Relaxed point defects in CaTa2O6 (P-31m)

Each is one defect in a periodic cell, named by the atoms that it adds and removes. Nearby atoms may have rearranged, and its site needn't be the most stable one. Unless it was free, the lattice is the bulk crystal's, which may come from another functional.

Ca in place of one Ta atom (Ca9O48Ta15, charge -3), loosely relaxed in r2SCAN:
72
Lattice="0 0 -9.9189 -5.2769 -9.1398 0 -10.5537 0 0" pbc="T T T"
Ca -13.185 -4.572 -9.841
Ca -7.917 -4.565 -9.841
Ca -5.274 -0.003 -9.84
Ca -0.004 -0.008 -9.84
O -6.402 -7.618 -8.616
O -13.944 -6.308 -8.614
O -6.031 -4.359 -8.617
O -11.454 -7.495 -8.513
O -8.902 -6.246 -8.532
O -11.236 -4.569 -8.528
O -8.895 -2.879 -8.526
O -3.595 -2.878 -8.533
O -11.528 -1.697 -8.526
O -6.252 -1.607 -8.511
O -8.609 -0.02 -8.531
O -3.396 -0.047 -8.513
Ta -13.252 -7.584 -7.441
Ta -7.854 -7.584 -7.442
Ta -10.555 -6.154 -7.444
Ca -5.274 -6.096 -7.435
Ta -5.275 -3.12 -7.441
Ta -10.552 -3.049 -7.444
Ta -7.863 -1.494 -7.44
Ta -2.69 -1.497 -7.44
O -9.653 -7.492 -6.37
O -12.206 -6.248 -6.351
O -9.873 -4.569 -6.357
O -12.209 -2.877 -6.356
O -6.958 -2.884 -6.353
O -9.575 -1.701 -6.356
O -4.298 -1.607 -6.369
O -7.152 -0.048 -6.369
O -14.703 -7.629 -6.266
O -7.162 -6.307 -6.266
O -4.516 -4.356 -6.264
O -1.946 -0.017 -6.35
Ca -13.184 -4.563 -5.041
Ca -7.926 -4.572 -5.041
Ca -10.551 -0.015 -5.04
Ca -5.273 -0.002 -5.041
O -11.528 -7.456 -3.555
O -8.891 -6.259 -3.552
O -11.238 -4.572 -3.556
O -8.891 -2.881 -3.555
O -3.61 -2.884 -3.553
O -11.529 -1.694 -3.556
O -6.249 -1.689 -3.556
O -8.605 -0.005 -3.552
O -3.327 -0.002 -3.555
O -6.245 -7.465 -3.549
O -14.16 -6.249 -3.549
O -5.978 -4.573 -3.549
Ta -13.194 -7.617 -2.482
Ta -7.911 -7.618 -2.481
Ta -10.554 -6.099 -2.481
Ta -5.277 -6.096 -2.483
Ta -5.276 -3.052 -2.483
Ta -10.552 -3.049 -2.479
Ta -7.911 -1.523 -2.48
Ta -2.64 -1.525 -2.48
O -9.578 -7.456 -1.408
O -4.309 -7.464 -1.415
O -12.216 -6.258 -1.411
O -6.945 -6.249 -1.416
O -9.866 -4.572 -1.406
O -4.576 -4.573 -1.416
O -12.215 -2.882 -1.405
O -6.942 -2.884 -1.41
O -9.576 -1.693 -1.405
O -4.303 -1.69 -1.408
O -7.224 0 -1.407
O -1.948 -0.004 -1.41

Ca in place of one Ta atom (Ca9O48Ta15, charge -2, atomic moments summing to 0.9 μB), loosely relaxed in r2SCAN:
72
Lattice="0 0 -9.9189 -5.2769 -9.1398 0 -10.5537 0 0" pbc="T T T"
Ca -7.913 -4.576 -9.867
Ca -2.642 -4.518 -9.87
Ca -5.248 -0.015 -9.891
Ca -0.02 -0.015 -9.877
O -13.962 -6.296 -8.68
O -6.384 -7.604 -8.621
O -8.593 -0.059 -8.576
O -11.432 -7.512 -8.546
O -8.9 -6.25 -8.538
O -11.249 -4.577 -8.53
O -6.059 -4.276 -8.54
O -8.904 -2.909 -8.517
O -3.622 -2.889 -8.462
O -0.991 -1.71 -8.528
O -6.247 -1.605 -8.454
O -3.397 -0.046 -8.517
Ta -13.216 -7.583 -7.582
Ta -7.837 -7.572 -7.455
Ta -2.686 -1.475 -7.452
Ta -10.537 -6.165 -7.43
Ca -5.252 -6.082 -7.446
Ta -10.613 -3.084 -7.44
Ta -7.965 -1.553 -7.437
Ta -5.254 -3.087 -7.279
O -9.646 -7.492 -6.37
O -12.221 -6.27 -6.407
O -9.885 -4.581 -6.356
O -9.608 -1.694 -6.36
O -7.138 -0.049 -6.431
O -1.939 -0.01 -6.359
O -14.657 -7.68 -6.339
O -7.142 -6.297 -6.286
O -1.666 -2.883 -6.347
O -6.98 -2.846 -6.296
O -4.297 -1.579 -6.329
O -4.524 -4.387 -6.191
Ca -10.545 -9.101 -4.992
Ca -5.289 -9.137 -5.018
Ca -13.146 -4.602 -5.006
Ca -7.936 -4.598 -5.01
O -6.25 -7.457 -3.554
O -11.534 -7.437 -3.556
O -3.613 -6.253 -3.553
O -11.226 -4.569 -3.555
O -8.882 -2.878 -3.56
O -3.604 -2.896 -3.555
O -11.521 -1.692 -3.563
O -6.237 -1.683 -3.556
O -8.59 -0.001 -3.564
O -3.326 -0.003 -3.559
O -8.897 -6.265 -3.549
O -5.984 -4.573 -3.545
Ta -13.195 -7.614 -2.475
Ta -7.911 -7.618 -2.481
Ta -10.555 -6.092 -2.462
Ta -5.277 -6.096 -2.481
Ta -5.273 -3.055 -2.49
Ta -10.542 -3.042 -2.483
Ta -7.905 -1.52 -2.487
Ta -2.635 -1.528 -2.495
O -12.495 -9.135 -1.408
O -9.579 -7.457 -1.404
O -4.314 -7.471 -1.417
O -6.945 -6.255 -1.41
O -12.222 -6.25 -1.405
O -9.861 -4.565 -1.4
O -4.585 -4.575 -1.407
O -12.204 -2.871 -1.406
O -6.933 -2.872 -1.403
O -9.567 -1.688 -1.406
O -4.29 -1.702 -1.407
O -1.953 -0.006 -1.412

Ta in place of one O atom (Ca8O47Ta17, charge +1), loosely relaxed in r2SCAN:
72
Lattice="0 0 -9.9189 -5.2769 -9.1398 0 -10.5537 0 0" pbc="T T T"
Ca -7.96 -4.627 -9.884
Ca -2.674 -4.533 -9.875
Ta -12.43 -9.09 -9.344
O -5.95 -4.487 -8.554
O -6.161 -1.501 -8.568
O -8.218 -9.132 -8.464
O -11.51 -7.537 -8.515
O -6.216 -7.357 -8.515
O -8.834 -6.328 -8.487
O -11.229 -4.631 -8.533
O -3.545 -2.806 -8.503
O -11.489 -1.773 -8.53
O -14.076 -6.236 -8.424
O -8.785 -2.918 -8.44
Ta -5.219 -6.014 -7.491
Ta -10.471 -3.084 -7.481
Ta -5.292 -2.964 -7.463
Ta -10.544 -6.131 -7.447
Ta -7.828 -7.579 -7.301
Ta -2.549 -1.568 -7.331
Ta -7.903 -1.491 -7.281
Ta -13.191 -7.576 -7.152
O -9.572 -7.524 -6.376
O -9.796 -4.617 -6.412
O -4.539 -4.492 -6.418
O -9.653 -1.644 -6.389
O -4.292 -1.611 -6.39
O -4.391 -7.452 -6.339
O -6.871 -6.203 -6.323
O -12.135 -2.91 -6.319
O -6.84 -2.885 -6.274
O -7.201 -9.137 -6.233
O -12.093 -6.225 -6.213
O -12.664 -9.129 -6.073
Ca -7.928 -4.561 -5.002
Ca -2.665 -4.541 -4.995
Ca -5.317 -0.014 -4.978
Ca -0.011 -0.017 -4.974
O -3.727 -2.88 -3.659
O -3.395 -0.008 -3.658
O -6.292 -7.451 -3.592
O -8.997 -6.271 -3.649
O -3.692 -6.24 -3.589
O -6.038 -4.572 -3.557
O -8.983 -2.922 -3.586
O -1.02 -1.718 -3.596
O -8.673 -0.014 -3.577
O -11.599 -7.523 -3.538
O -11.324 -4.597 -3.549
O -6.328 -1.645 -3.537
Ta -7.975 -7.593 -2.657
Ta -2.7 -1.564 -2.661
Ta -13.32 -7.573 -2.592
Ta -8.049 -1.596 -2.582
Ta -10.655 -6.118 -2.492
Ta -5.38 -3.048 -2.495
Ta -5.371 -6.071 -2.428
Ta -10.656 -3.095 -2.421
O -9.59 -7.383 -1.458
O -7.035 -6.278 -1.45
O -1.769 -2.886 -1.452
O -4.314 -1.788 -1.465
O -4.398 -7.45 -1.428
O -12.306 -6.315 -1.41
O -9.943 -4.599 -1.394
O -4.659 -4.566 -1.4
O -7.034 -2.868 -1.419
O -9.685 -1.713 -1.427
O -2.193 -0.013 -1.441
O -7.534 -0.019 -1.343
Ca -4.301 -0.028 -0.15
Ca -5.513 -9.136 -0.009

Ta in place of one O atom (Ca8O47Ta17, charge +3), loosely relaxed in r2SCAN:
72
Lattice="0 0 -9.9189 -5.2769 -9.1398 0 -10.5537 0 0" pbc="T T T"
Ta -7.03 -0.009 -9.191
O -11.461 -7.502 -8.556
O -6.202 -1.658 -8.554
O -6.252 -7.431 -8.495
O -8.821 -6.33 -8.473
O -3.593 -6.219 -8.493
O -11.264 -4.637 -8.539
O -5.986 -4.518 -8.537
O -8.873 -2.921 -8.492
O -3.552 -2.82 -8.471
O -11.534 -1.722 -8.494
O -3.074 -0.005 -8.393
Ta -5.325 -6.04 -7.519
Ta -10.607 -3.114 -7.517
Ta -10.478 -6.115 -7.444
Ta -5.196 -3.037 -7.446
Ta -7.86 -7.611 -7.263
Ta -2.585 -1.529 -7.256
Ta -13.265 -7.419 -7.245
Ta -7.999 -1.73 -7.235
O -7.227 -0.005 -6.625
O -4.379 -7.459 -6.352
O -9.805 -4.602 -6.425
O -4.541 -4.548 -6.417
O -9.586 -7.508 -6.343
O -12.11 -6.232 -6.267
O -6.889 -6.214 -6.314
O -12.173 -2.939 -6.316
O -6.831 -2.91 -6.268
O -9.667 -1.687 -6.347
O -4.309 -1.643 -6.34
O -1.906 -0.004 -6.2
Ca -5.394 -0.002 -4.974
Ca -15.793 -9.136 -4.91
Ca -7.936 -4.567 -4.948
Ca -2.669 -4.573 -4.946
O -8.691 -9.135 -3.685
O -8.995 -6.254 -3.687
O -3.717 -2.881 -3.672
O -6.274 -7.431 -3.618
O -3.659 -6.254 -3.551
O -11.294 -4.564 -3.57
O -6.015 -4.563 -3.561
O -8.937 -2.882 -3.554
O -1.001 -1.694 -3.615
O -13.848 -9.137 -3.504
O -11.595 -7.515 -3.5
O -6.317 -1.622 -3.498
Ta -7.967 -7.576 -2.713
Ta -2.694 -1.553 -2.704
Ta -13.305 -7.537 -2.493
Ta -10.639 -6.094 -2.51
Ta -5.359 -3.036 -2.494
Ta -8.029 -1.598 -2.497
Ta -5.369 -6.055 -2.425
Ta -10.648 -3.074 -2.429
O -7.471 -9.131 -1.473
O -9.546 -7.316 -1.475
O -7.028 -6.28 -1.466
O -1.752 -2.848 -1.464
O -4.278 -1.792 -1.468
O -4.407 -7.453 -1.402
O -12.278 -6.26 -1.393
O -9.938 -4.567 -1.4
O -4.656 -4.563 -1.392
O -7.004 -2.871 -1.388
O -9.683 -1.683 -1.404
O -12.774 -9.136 -1.12
Ca -9.493 -9.116 -0.254
Ca -0.287 -0.005 -0.086
Ca -7.97 -4.638 -0.022
Ca -2.684 -4.5 -0.022

Ta in place of one O atom (Ca8O47Ta17, charge +5), loosely relaxed in r2SCAN:
72
Lattice="0 0 -9.9189 -5.2769 -9.1398 0 -10.5537 0 0" pbc="T T T"
Ta -13.194 -7.603 -9.854
Ca -7.919 -4.604 -9.909
O -11.672 -7.356 -8.638
O -14.175 -6.519 -8.589
O -8.92 -6.294 -8.555
O -11.237 -4.529 -8.552
O -8.863 -2.801 -8.587
O -6.284 -7.513 -8.501
O -5.948 -4.638 -8.531
O -3.612 -2.835 -8.496
O -6.198 -1.713 -8.518
O -1.053 -1.75 -8.515
O -3.261 -0.058 -8.492
Ta -10.521 -6.004 -7.47
Ta -5.204 -3.123 -7.465
Ta -10.534 -2.991 -7.485
Ta -7.994 -7.661 -7.449
Ta -5.403 -6.145 -7.424
Ta -7.819 -1.646 -7.435
Ta -2.631 -1.54 -7.279
Ta -13.2 -7.663 -7.012
O -9.548 -1.591 -6.469
O -9.673 -7.48 -6.43
O -6.977 -6.268 -6.367
O -12.191 -6.187 -6.354
O -4.519 -4.662 -6.432
O -9.816 -4.552 -6.424
O -6.926 -2.928 -6.368
O -7.296 -9.126 -6.285
O -4.366 -7.509 -6.289
O -12.127 -2.857 -6.301
O -4.294 -1.799 -6.29
O -7.199 -0.075 -6.292
Ca -2.623 -4.488 -4.964
Ca -5.192 -0.082 -4.951
Ca -0.082 -0.084 -4.951
Ca -7.93 -4.585 -4.943
O -8.545 -9.134 -3.641
O -11.494 -7.457 -3.622
O -3.646 -6.255 -3.61
O -3.684 -2.874 -3.623
O -11.542 -1.782 -3.633
O -8.606 -0.064 -3.585
O -6.171 -7.506 -3.475
O -8.879 -6.252 -3.529
O -11.301 -4.635 -3.485
O -6.003 -4.601 -3.499
O -8.868 -2.907 -3.499
O -6.268 -1.615 -3.442
Ta -13.192 -7.63 -2.862
Ta -2.652 -1.549 -2.614
Ta -7.879 -7.658 -2.506
Ta -10.592 -3.084 -2.49
Ta -5.288 -3.026 -2.473
Ta -10.459 -6.108 -2.435
Ta -5.324 -6.038 -2.415
Ta -7.967 -1.618 -2.385
O -9.575 -7.515 -1.416
O -6.914 -6.31 -1.357
O -9.893 -4.603 -1.367
O -4.551 -4.567 -1.392
O -1.636 -2.792 -1.415
O -4.233 -1.787 -1.406
O -9.641 -1.681 -1.391
O -2.077 -0.047 -1.421
O -14.681 -7.399 -1.272
O -12.22 -6.465 -1.301
O -6.947 -2.878 -1.34
O -12.673 -9.056 -1.214
Ca -2.611 -4.225 -0.02
Ca -4.992 -0.187 -0.009
Ca -0.363 -0.165 -0.026

Ta in place of one O atom (Ca8O47Ta17, charge +7), loosely relaxed in r2SCAN:
72
Lattice="0 0 -9.9189 -5.2769 -9.1398 0 -10.5537 0 0" pbc="T T T"
Ca -7.839 -4.595 -9.893
Ca -2.631 -4.499 -9.896
O -12.567 -7.981 -9.018
O -7.154 -1.35 -8.979
O -6.348 -7.383 -8.531
O -1.05 -1.628 -8.52
O -8.459 -9.094 -8.448
O -8.899 -6.198 -8.397
O -3.622 -6.104 -8.391
O -11.293 -4.585 -8.376
O -5.959 -4.491 -8.353
O -8.931 -3.026 -8.385
O -3.631 -2.862 -8.384
Ta -5.346 -6.169 -7.511
Ta -10.662 -2.908 -7.522
Ta -7.956 -7.597 -7.261
Ta -13.207 -7.442 -7.284
Ta -2.692 -1.452 -7.266
Ta -10.348 -5.816 -7.208
Ta -7.907 -1.755 -7.241
Ta -5.041 -3.271 -7.148
O -7.299 -0.024 -6.59
O -14.913 -7.598 -6.473
O -12.108 -6.273 -6.361
O -9.626 -1.556 -6.447
O -9.648 -7.448 -6.322
O -6.892 -6.289 -6.271
O -6.837 -2.928 -6.299
O -1.649 -2.791 -6.281
O -4.384 -1.605 -6.318
O -7.27 -9.1 -6.213
O -4.457 -4.689 -6.176
O -9.824 -4.418 -6.179
Ca -10.619 -9.086 -4.968
Ca -7.857 -4.642 -4.887
Ca -13 -4.537 -4.868
Ca -10.538 -0.002 -4.927
O -6.088 -1.913 -3.769
O -11.448 -7.238 -3.679
O -8.337 -0.008 -3.703
O -3.382 -0.018 -3.664
O -3.681 -6.332 -3.593
O -8.924 -6.195 -3.559
O -3.56 -2.982 -3.555
O -8.934 -2.867 -3.644
O -6.246 -7.606 -3.477
O -6.001 -4.753 -3.486
O -11.222 -4.343 -3.377
O -0.889 -1.535 -3.422
Ta -7.732 -1.68 -2.908
Ta -13.067 -7.498 -2.75
Ta -8.019 -7.611 -2.607
Ta -2.663 -1.534 -2.641
Ta -5.367 -6.163 -2.473
Ta -10.522 -5.923 -2.362
Ta -5.182 -3.182 -2.379
Ta -10.531 -2.915 -2.286
O -6.913 -2.887 -1.551
O -6.76 -0.053 -1.624
O -12.236 -6.231 -1.475
O -9.574 -7.272 -1.369
O -4.562 -4.738 -1.366
O -4.253 -1.886 -1.378
O -2.488 -0.008 -1.367
O -6.886 -6.472 -1.33
O -9.802 -4.435 -1.286
O -1.569 -2.649 -1.275
O -9.224 -1.477 -1.289
O -14.471 -7.919 -1.211
Ta -8.031 -0.143 -0.313
Ca -4.692 -0.018 -0.171
Ca -6.048 -9.051 -0.102

Ta in place of one O atom (Ca8O47Ta17, charge -1), loosely relaxed in r2SCAN:
72
Lattice="0 0 -9.9189 -5.2769 -9.1398 0 -10.5537 0 0" pbc="T T T"
Ta -13.222 -9.136 -9.899
Ca -0.678 0.001 -9.777
O -11.679 -7.671 -8.702
O -6.394 -1.463 -8.697
O -11.339 -4.716 -8.554
O -6.061 -4.424 -8.561
O -6.347 -7.246 -8.492
O -8.962 -6.415 -8.527
O -3.681 -6.059 -8.465
O -8.957 -3.083 -8.467
O -3.681 -2.73 -8.523
O -11.62 -1.894 -8.492
O -2.988 0 -8.501
Ta -10.695 -6.308 -7.573
Ta -5.416 -2.837 -7.568
Ta -13.412 -7.66 -7.524
Ta -8.133 -1.485 -7.536
Ta -5.317 -5.892 -7.443
Ta -10.594 -3.244 -7.438
Ta -7.897 -7.582 -7.272
Ta -2.623 -1.555 -7.276
O -9.672 -7.609 -6.42
O -4.471 -7.411 -6.435
O -12.246 -6.408 -6.419
O -9.963 -4.773 -6.408
O -4.689 -4.369 -6.403
O -6.965 -2.731 -6.418
O -9.734 -1.741 -6.426
O -4.393 -1.531 -6.419
O -7.163 -9.138 -6.26
O -7.012 -6.142 -6.301
O -1.73 -2.989 -6.297
O -7.522 -0.001 -6.345
Ca -5.531 0 -4.953
Ca -13.156 -4.731 -4.925
Ca -7.897 -4.407 -4.93
Ca -10.343 -0.005 -4.912
O -11.453 -7.292 -3.575
O -8.832 -6.145 -3.625
O -3.555 -3.001 -3.621
O -6.172 -1.84 -3.569
O -3.404 -0.002 -3.649
O -6.166 -7.598 -3.486
O -5.904 -4.78 -3.496
O -11.173 -4.357 -3.497
O -0.891 -1.543 -3.484
O -8.39 0.001 -3.473
O -14.118 -6.375 -3.447
O -8.84 -2.76 -3.445
Ta -7.942 -7.579 -2.638
Ta -2.671 -1.565 -2.639
Ta -10.558 -5.942 -2.525
Ta -5.286 -3.199 -2.523
Ta -13.035 -7.672 -2.293
Ta -5.149 -6.275 -2.321
Ta -10.425 -2.859 -2.316
Ta -7.76 -1.463 -2.29
O -11.739 -9.136 -1.555
O -9.501 -7.234 -1.441
O -6.898 -6.409 -1.383
O -12.154 -6.102 -1.394
O -9.812 -4.434 -1.351
O -6.879 -3.036 -1.392
O -1.622 -2.732 -1.382
O -4.226 -1.902 -1.44
O -2.308 0 -1.406
O -4.535 -4.704 -1.349
O -14.764 -7.661 -1.146
O -9.488 -1.472 -1.144
Ca -9.902 -9.138 -0.162
Ca -7.934 -4.771 -0.01
Ca -2.655 -4.373 -0.009

Ta in place of one O atom (Ca8O47Ta17, charge -3), loosely relaxed in r2SCAN:
72
Lattice="0 0 -9.9189 -5.2769 -9.1398 0 -10.5537 0 0" pbc="T T T"
Ca -0.487 -0.015 -9.84
Ta -13.032 -9.096 -9.631
O -11.564 -7.69 -8.625
O -11.287 -4.709 -8.552
O -6.022 -4.432 -8.561
O -6.288 -1.423 -8.643
O -6.287 -7.282 -8.513
O -8.913 -6.382 -8.52
O -3.644 -2.764 -8.522
O -11.576 -1.87 -8.521
O -3.006 -0.002 -8.515
O -3.604 -6.062 -8.437
O -8.886 -3.069 -8.446
Ta -10.667 -6.279 -7.505
Ta -5.249 -5.925 -7.467
Ta -10.526 -3.205 -7.468
Ta -5.408 -2.854 -7.522
Ta -8.067 -1.396 -7.489
Ta -13.327 -7.711 -7.433
Ta -7.862 -7.572 -7.315
Ta -2.597 -1.57 -7.318
O -9.615 -7.585 -6.392
O -4.444 -7.396 -6.398
O -12.192 -6.312 -6.351
O -9.893 -4.733 -6.403
O -4.638 -4.397 -6.399
O -6.927 -2.802 -6.375
O -9.713 -1.728 -6.414
O -4.346 -1.556 -6.4
O -6.973 -6.153 -6.323
O -12.25 -2.981 -6.323
O -1.866 -0.002 -6.291
O -12.711 -9.136 -6.191
Ca -13.226 -4.693 -4.95
Ca -7.936 -4.437 -4.958
Ca -10.398 -0.004 -4.943
Ca -5.459 -0.009 -4.914
O -8.896 -6.214 -3.653
O -3.635 -2.931 -3.65
O -5.962 -4.656 -3.553
O -11.25 -4.499 -3.571
O -0.941 -1.611 -3.567
O -3.397 -0.002 -3.649
O -6.202 -7.539 -3.548
O -11.541 -7.409 -3.537
O -14.156 -6.366 -3.479
O -8.877 -2.779 -3.49
O -6.266 -1.739 -3.528
O -8.547 -0.01 -3.47
Ta -7.938 -7.572 -2.636
Ta -2.669 -1.578 -2.638
Ta -10.639 -6.063 -2.524
Ta -5.372 -3.08 -2.51
Ta -10.474 -2.993 -2.457
Ta -5.19 -6.152 -2.428
Ta -13.163 -7.76 -2.216
Ta -7.902 -1.387 -2.203
O -1.684 -2.832 -1.46
O -6.498 -0.003 -1.531
O -9.52 -7.3 -1.445
O -6.949 -6.326 -1.442
O -12.192 -6.154 -1.363
O -4.568 -4.614 -1.4
O -9.845 -4.528 -1.423
O -6.93 -2.991 -1.352
O -4.251 -1.84 -1.443
O -2.215 -0.005 -1.429
O -4.321 -7.441 -1.178
O -9.647 -1.702 -1.211
Ca -9.901 -9.136 -0.154
Ca -7.957 -4.712 -0.014
Ca -2.664 -4.434 -0.012

Ta in place of one O atom (Ca8O47Ta17, charge +2, atomic moments summing to 0.7 μB), loosely relaxed in r2SCAN:
72
Lattice="0 0 -9.9189 -5.2769 -9.1398 0 -10.5537 0 0" pbc="T T T"
Ca -7.962 -4.621 -9.907
Ca -2.682 -4.525 -9.907
Ta -7.127 -0.003 -9.318
O -5.949 -4.496 -8.554
O -11.471 -7.59 -8.514
O -6.219 -7.383 -8.522
O -8.824 -6.338 -8.495
O -11.234 -4.65 -8.549
O -3.546 -2.806 -8.496
O -11.495 -1.762 -8.524
O -6.191 -1.55 -8.511
O -14.087 -6.253 -8.447
O -8.806 -2.898 -8.44
O -2.964 -0.001 -8.45
Ta -10.52 -6.15 -7.453
Ta -5.247 -6.03 -7.513
Ta -10.524 -3.118 -7.514
Ta -5.231 -2.999 -7.461
Ta -7.831 -7.586 -7.3
Ta -2.548 -1.548 -7.297
Ta -13.218 -7.544 -7.182
Ta -7.947 -1.594 -7.188
O -9.563 -7.523 -6.367
O -4.393 -7.465 -6.356
O -9.792 -4.629 -6.435
O -4.522 -4.516 -6.426
O -9.67 -1.676 -6.358
O -4.278 -1.627 -6.366
O -6.866 -6.206 -6.332
O -12.14 -2.933 -6.33
O -6.806 -2.895 -6.263
O -12.089 -6.239 -6.248
O -7.371 0.001 -6.164
O -1.907 0.001 -6.227
Ca -7.932 -4.575 -4.981
Ca -2.659 -4.556 -4.976
Ca -5.337 -0.006 -4.971
Ca -10.553 -0.001 -4.945
O -8.675 -9.139 -3.673
O -9.002 -6.257 -3.666
O -3.726 -2.881 -3.656
O -6.291 -7.436 -3.6
O -3.693 -6.235 -3.58
O -11.316 -4.571 -3.555
O -8.971 -2.904 -3.579
O -1.017 -1.698 -3.597
O -8.643 0 -3.56
O -11.604 -7.501 -3.537
O -6.04 -4.563 -3.55
O -6.328 -1.64 -3.535
Ta -7.981 -7.579 -2.682
Ta -2.707 -1.555 -2.676
Ta -13.318 -7.551 -2.568
Ta -8.043 -1.587 -2.568
Ta -10.655 -6.099 -2.5
Ta -5.378 -3.038 -2.489
Ta -5.376 -6.06 -2.42
Ta -10.655 -3.075 -2.418
O -9.585 -7.352 -1.47
O -7.04 -6.278 -1.453
O -4.313 -1.773 -1.465
O -7.489 -9.136 -1.449
O -4.402 -7.446 -1.417
O -12.301 -6.29 -1.407
O -9.944 -4.578 -1.394
O -4.664 -4.558 -1.391
O -1.765 -2.859 -1.449
O -7.026 -2.844 -1.401
O -9.679 -1.691 -1.416
O -12.784 -9.138 -1.299
Ca -9.552 -9.127 -0.182
Ca -0.308 -0.001 -0.064

Ta in place of one O atom (Ca8O47Ta17, charge +4, atomic moments summing to 0.7 μB), loosely relaxed in r2SCAN:
72
Lattice="0 0 -9.9189 -5.2769 -9.1398 0 -10.5537 0 0" pbc="T T T"
Ca -7.918 -4.596 -9.912
Ta -13.232 -7.695 -9.791
O -11.624 -7.399 -8.609
O -14.17 -6.462 -8.58
O -11.239 -4.545 -8.558
O -8.87 -2.804 -8.591
O -6.267 -7.498 -8.502
O -8.89 -6.287 -8.549
O -5.955 -4.619 -8.527
O -3.617 -2.839 -8.504
O -1.047 -1.757 -8.521
O -6.211 -1.691 -8.528
O -3.253 -0.048 -8.494
Ta -10.529 -6.044 -7.494
Ta -5.22 -3.099 -7.468
Ta -10.534 -3.015 -7.484
Ta -7.97 -7.653 -7.448
Ta -5.379 -6.127 -7.425
Ta -7.844 -1.623 -7.45
Ta -2.623 -1.54 -7.298
Ta -13.182 -7.63 -7.01
O -9.561 -1.595 -6.47
O -9.647 -7.481 -6.423
O -6.961 -6.265 -6.363
O -9.811 -4.562 -6.442
O -4.532 -4.63 -6.423
O -6.937 -2.904 -6.377
O -7.272 -9.133 -6.295
O -4.361 -7.479 -6.278
O -12.167 -6.155 -6.339
O -12.136 -2.867 -6.31
O -4.296 -1.772 -6.307
O -7.221 -0.069 -6.29
Ca -2.626 -4.502 -4.957
Ca -5.208 -0.065 -4.952
Ca -7.938 -4.59 -4.944
Ca -0.061 -0.068 -4.947
O -11.507 -7.453 -3.618
O -3.651 -6.266 -3.613
O -3.669 -2.877 -3.627
O -11.537 -1.766 -3.62
O -8.606 -0.058 -3.563
O -3.286 0 -3.633
O -6.193 -7.504 -3.482
O -8.912 -6.256 -3.52
O -11.297 -4.63 -3.485
O -5.992 -4.617 -3.508
O -8.868 -2.905 -3.504
O -6.267 -1.64 -3.472
Ta -13.192 -7.618 -2.809
Ta -2.651 -1.548 -2.595
Ta -7.9 -7.646 -2.515
Ta -10.585 -3.084 -2.491
Ta -5.286 -3.046 -2.499
Ta -10.502 -6.114 -2.398
Ta -5.316 -6.066 -2.396
Ta -7.951 -1.607 -2.385
O -9.582 -7.511 -1.401
O -6.936 -6.3 -1.367
O -9.898 -4.599 -1.357
O -4.558 -4.574 -1.393
O -6.936 -2.891 -1.356
O -1.64 -2.809 -1.415
O -4.244 -1.793 -1.415
O -9.624 -1.694 -1.388
O -2.078 -0.037 -1.422
O -14.731 -7.416 -1.291
O -12.251 -6.451 -1.319
O -12.61 -9.086 -1.242
Ca -2.616 -4.29 -0.021
Ca -4.992 -0.181 -0.018
Ca -0.321 -0.151 -0.033

Ta in place of one O atom (Ca8O47Ta17, charge +6, atomic moments summing to 0.5 μB), loosely relaxed in r2SCAN:
72
Lattice="0 0 -9.9189 -5.2769 -9.1398 0 -10.5537 0 0" pbc="T T T"
Ca -7.921 -4.577 -9.914
O -11.707 -7.446 -8.616
O -14.163 -6.59 -8.602
O -8.928 -6.287 -8.554
O -6.276 -7.533 -8.505
O -11.276 -4.558 -8.522
O -5.939 -4.645 -8.542
O -8.849 -2.828 -8.526
O -3.612 -2.813 -8.513
O -1.046 -1.747 -8.51
O -3.256 -0.063 -8.492
O -6.24 -1.717 -8.447
Ta -7.991 -7.674 -7.461
Ta -10.485 -5.998 -7.453
Ta -5.168 -3.143 -7.484
Ta -10.552 -2.99 -7.492
Ta -5.412 -6.152 -7.436
Ta -7.801 -1.756 -7.287
Ta -2.631 -1.533 -7.261
Ta -13.184 -7.593 -7.013
O -4.481 -4.678 -6.466
O -9.673 -7.495 -6.436
O -6.972 -6.275 -6.38
O -9.817 -4.569 -6.411
O -9.568 -1.619 -6.423
O -7.227 -0.068 -6.355
O -7.307 -9.119 -6.277
O -4.348 -7.492 -6.286
O -12.18 -6.214 -6.29
O -6.901 -3.024 -6.297
O -12.132 -2.855 -6.298
O -4.293 -1.813 -6.289
Ca -2.631 -4.468 -4.953
Ca -5.186 -0.069 -4.951
Ca -7.932 -4.638 -4.915
Ca -0.1 -0.062 -4.948
O -8.551 -9.124 -3.631
O -11.51 -7.439 -3.607
O -3.675 -6.25 -3.648
O -3.681 -2.863 -3.63
O -11.54 -1.77 -3.642
O -8.602 -0.064 -3.626
O -6.199 -7.507 -3.461
O -8.891 -6.257 -3.529
O -11.298 -4.611 -3.495
O -6.012 -4.595 -3.5
O -8.847 -2.907 -3.509
O -6.248 -1.603 -3.448
Ta -13.229 -7.625 -2.912
Ta -2.65 -1.542 -2.628
Ta -7.898 -7.662 -2.468
Ta -10.448 -6.084 -2.457
Ta -10.584 -3.064 -2.498
Ta -5.276 -3.025 -2.475
Ta -5.351 -6.031 -2.422
Ta -7.95 -1.627 -2.414
O -9.618 -7.5 -1.408
O -9.893 -4.586 -1.375
O -4.55 -4.576 -1.401
O -1.604 -2.751 -1.413
O -4.213 -1.816 -1.397
O -9.612 -1.657 -1.406
O -2.111 -0.042 -1.401
O -14.687 -7.417 -1.311
O -12.273 -6.349 -1.304
O -6.929 -6.298 -1.35
O -6.933 -2.856 -1.342
O -12.629 -9.019 -1.23
Ta -13.13 -7.534 -0.055
Ca -2.611 -4.18 -0.056
Ca -0.36 -0.17 -0.058
Ca -4.993 -0.224 -0.004
